Relaxed structures from a DFT study of CN adsorbed on Si/Ti-terminated Ti5Si3(0001)

They can include metastable forms and reference structures, such as a clean host or a free molecule. Learned potentials proposed many of the starting structures, and made any amorphous part.

A slab (CNSi36Ti54, net moment 1.6 μB), relaxed in rev-vdW-DF2 with the first 48 atoms held:
92
Lattice="12.894 0 0 -6.447 11.1665 0 0 0 22.5" pbc="T T F"
Si 6.447 0.807 6
Si 2.525 1.458 6
Si 10.369 1.458 6
Ti 0 1.858 6
Ti 4.838 2.793 6
Ti 8.056 2.793 6
Si 0 4.529 6
Si 3.922 5.18 6
Si 8.972 5.18 6
Ti 6.447 5.58 6
Ti -1.609 6.515 6
Ti 1.609 6.515 6
Si 6.447 8.251 6
Si -2.525 8.902 6
Si 2.525 8.902 6
Ti 0 9.303 6
Ti -4.838 10.237 6
Ti 4.838 10.237 6
Ti 4.298 0 7.276
Ti 8.596 0 7.276
Ti -2.149 3.722 7.276
Ti 2.149 3.722 7.276
Ti -4.298 7.444 7.276
Ti 4.298 7.444 7.276
Ti 1.609 0.929 8.552
Ti 11.285 0.929 8.552
Ti 6.447 1.864 8.552
Si 3.922 2.264 8.552
Si 8.972 2.264 8.552
Si 0 2.915 8.552
Ti 4.838 4.651 8.552
Ti 8.056 4.651 8.552
Ti 0 5.586 8.552
Si -2.525 5.987 8.552
Si 2.525 5.987 8.552
Si 6.447 6.637 8.552
Ti -1.609 8.373 8.552
Ti 1.609 8.373 8.552
Ti 6.447 9.308 8.552
Si -3.922 9.709 8.552
Si 3.922 9.709 8.552
Si 0 10.36 8.552
Ti 4.298 0 9.829
Ti 8.596 0 9.829
Ti -2.149 3.722 9.829
Ti 2.149 3.722 9.829
Ti -4.298 7.444 9.829
Ti 4.298 7.444 9.829
Ti -1.574 6.541 11.02
Ti 1.573 6.542 11.02
Si 6.447 0.785 11.098
Si 2.555 1.467 11.085
Si 10.338 1.467 11.085
Ti 0 1.824 11.091
Ti 4.858 2.825 11.079
Ti 8.036 2.825 11.077
Si 0 4.501 11.134
Si 3.869 5.211 11.139
Si 9.024 5.211 11.139
Ti 6.447 5.554 11.08
Si 6.447 8.232 11.068
Si -2.559 8.925 11.088
Si 2.558 8.924 11.087
Ti 0 9.295 11.089
Ti -4.866 10.258 11.079
Ti 4.865 10.258 11.079
Ti 2.13 3.652 12.542
Ti 10.764 3.652 12.542
Ti 4.341 7.491 12.532
Ti 8.552 7.491 12.532
Ti -2.136 11.156 12.533
Ti 2.137 11.155 12.532
Ti 1.638 0.945 13.473
Ti 11.257 0.945 13.473
Ti 6.447 1.841 13.471
Ti 4.887 4.619 13.471
Ti 8.006 4.618 13.471
Si -2.612 5.92 13.488
Si 2.612 5.92 13.488
Ti -1.639 8.323 13.489
Ti 1.641 8.323 13.49
Ti 6.448 9.291 13.46
Ti 0 5.747 13.591
Si 3.965 2.27 13.687
Si 8.93 2.27 13.686
Si 0 2.873 13.721
Si 6.447 6.598 13.705
Si -3.959 9.742 13.686
Si 3.961 9.742 13.688
Si 0 10.314 13.745
N 0.001 7.412 14.594
C 0.001 8.718 14.748

A slab (CNSi36Ti54, net moment 1.8 μB), relaxed in rev-vdW-DF2 with the first 48 atoms held:
92
Lattice="12.894 0 0 -6.447 11.1665 0 0 0 22.5" pbc="T T F"
Si 6.447 0.807 6
Si 2.525 1.458 6
Si 10.369 1.458 6
Ti 0 1.858 6
Ti 4.838 2.793 6
Ti 8.056 2.793 6
Si 0 4.529 6
Si 3.922 5.18 6
Si 8.972 5.18 6
Ti 6.447 5.58 6
Ti -1.609 6.515 6
Ti 1.609 6.515 6
Si 6.447 8.251 6
Si -2.525 8.902 6
Si 2.525 8.902 6
Ti 0 9.303 6
Ti -4.838 10.237 6
Ti 4.838 10.237 6
Ti 4.298 0 7.276
Ti 8.596 0 7.276
Ti -2.149 3.722 7.276
Ti 2.149 3.722 7.276
Ti -4.298 7.444 7.276
Ti 4.298 7.444 7.276
Ti 1.609 0.929 8.552
Ti 11.285 0.929 8.552
Ti 6.447 1.864 8.552
Si 3.922 2.264 8.552
Si 8.972 2.264 8.552
Si 0 2.915 8.552
Ti 4.838 4.651 8.552
Ti 8.056 4.651 8.552
Ti 0 5.586 8.552
Si -2.525 5.987 8.552
Si 2.525 5.987 8.552
Si 6.447 6.637 8.552
Ti -1.609 8.373 8.552
Ti 1.609 8.373 8.552
Ti 6.447 9.308 8.552
Si -3.922 9.709 8.552
Si 3.922 9.709 8.552
Si 0 10.36 8.552
Ti 4.298 0 9.829
Ti 8.596 0 9.829
Ti -2.149 3.722 9.829
Ti 2.149 3.722 9.829
Ti -4.298 7.444 9.829
Ti 4.298 7.444 9.829
Ti -4.862 10.264 11.013
Ti 4.862 10.264 11.013
Si 6.447 0.79 11.063
Si 2.563 1.479 11.09
Si 10.33 1.48 11.091
Ti 0 1.838 11.072
Ti 4.868 2.816 11.075
Ti 8.024 2.816 11.074
Si 0 4.501 11.108
Si 3.893 5.191 11.083
Si 9 5.191 11.082
Ti 6.447 5.552 11.088
Ti -1.585 6.544 11.082
Ti 1.584 6.544 11.08
Si 6.447 8.231 11.145
Si -2.573 8.929 11.135
Si 2.572 8.929 11.135
Ti 0 9.277 11.09
Ti 4.353 0.034 12.533
Ti 8.54 0.033 12.533
Ti -2.144 3.727 12.539
Ti 2.145 3.724 12.538
Ti 4.306 7.378 12.545
Ti 8.589 7.378 12.545
Ti 1.61 0.894 13.48
Ti 11.284 0.894 13.481
Ti 6.448 1.853 13.455
Ti 4.81 4.661 13.473
Ti 8.085 4.661 13.473
Ti 0 5.569 13.477
Ti -1.579 8.354 13.479
Ti 1.578 8.353 13.479
Si -3.854 9.662 13.502
Si 3.854 9.663 13.502
Ti 6.447 9.443 13.632
Si 3.955 2.289 13.673
Si 8.941 2.289 13.671
Si 0 2.873 13.67
Si -2.478 5.999 13.701
Si 2.479 5.998 13.699
Si 6.447 6.587 13.704
Si -0.001 10.313 13.727
C 6.447 11.149 14.617
N 0 1.295 14.791

A slab (CNSi36Ti54, net moment 1.7 μB), relaxed in rev-vdW-DF2 with the first 48 atoms held:
92
Lattice="12.894 0 0 -6.447 11.1665 0 0 0 22.5" pbc="T T F"
Si 6.447 0.807 6
Si 2.525 1.458 6
Si 10.369 1.458 6
Ti 0 1.858 6
Ti 4.838 2.793 6
Ti 8.056 2.793 6
Si 0 4.529 6
Si 3.922 5.18 6
Si 8.972 5.18 6
Ti 6.447 5.58 6
Ti -1.609 6.515 6
Ti 1.609 6.515 6
Si 6.447 8.251 6
Si -2.525 8.902 6
Si 2.525 8.902 6
Ti 0 9.303 6
Ti -4.838 10.237 6
Ti 4.838 10.237 6
Ti 4.298 0 7.276
Ti 8.596 0 7.276
Ti -2.149 3.722 7.276
Ti 2.149 3.722 7.276
Ti -4.298 7.444 7.276
Ti 4.298 7.444 7.276
Ti 1.609 0.929 8.552
Ti 11.285 0.929 8.552
Ti 6.447 1.864 8.552
Si 3.922 2.264 8.552
Si 8.972 2.264 8.552
Si 0 2.915 8.552
Ti 4.838 4.651 8.552
Ti 8.056 4.651 8.552
Ti 0 5.586 8.552
Si -2.525 5.987 8.552
Si 2.525 5.987 8.552
Si 6.447 6.637 8.552
Ti -1.609 8.373 8.552
Ti 1.609 8.373 8.552
Ti 6.447 9.308 8.552
Si -3.922 9.709 8.552
Si 3.922 9.709 8.552
Si 0 10.36 8.552
Ti 4.298 0 9.829
Ti 8.596 0 9.829
Ti -2.149 3.722 9.829
Ti 2.149 3.722 9.829
Ti -4.298 7.444 9.829
Ti 4.298 7.444 9.829
Ti -1.577 6.533 11.027
Ti 1.578 6.533 11.041
Ti 0.001 9.265 11.027
Si 6.445 0.753 11.133
Si 2.542 1.469 11.071
Si 10.338 1.476 11.088
Ti -0.006 1.824 11.086
Ti 4.865 2.804 11.08
Ti 8.025 2.811 11.084
Si 0.002 4.497 11.108
Si 9.018 5.208 11.133
Ti 6.451 5.551 11.08
Si 6.446 8.231 11.071
Si -2.552 8.918 11.107
Si 2.553 8.916 11.108
Ti -4.867 10.254 11.077
Ti 4.864 10.26 11.086
Si 3.875 5.207 11.151
Ti 4.244 0.023 12.535
Ti -2.124 3.695 12.546
Ti 2.125 3.66 12.535
Ti 4.34 7.496 12.535
Ti 8.549 7.48 12.535
Ti 2.185 11.158 12.546
Ti 11.257 0.945 13.475
Ti 1.617 0.953 13.469
Ti 6.447 1.877 13.487
Ti 4.889 4.622 13.479
Ti 8.045 4.645 13.487
Ti 0.032 5.629 13.53
Si 2.622 5.931 13.454
Si -2.566 5.978 13.527
Ti 1.588 8.324 13.53
Ti 6.43 9.289 13.469
Si -0.013 10.399 13.527
Ti -1.649 8.396 13.572
Si 3.959 2.284 13.705
Si 8.941 2.282 13.679
Si -0.005 2.877 13.714
Si 6.448 6.596 13.705
Si -3.989 9.748 13.688
Si 3.953 9.732 13.714
C -0.229 7.576 14.687
N 0.837 6.961 14.988
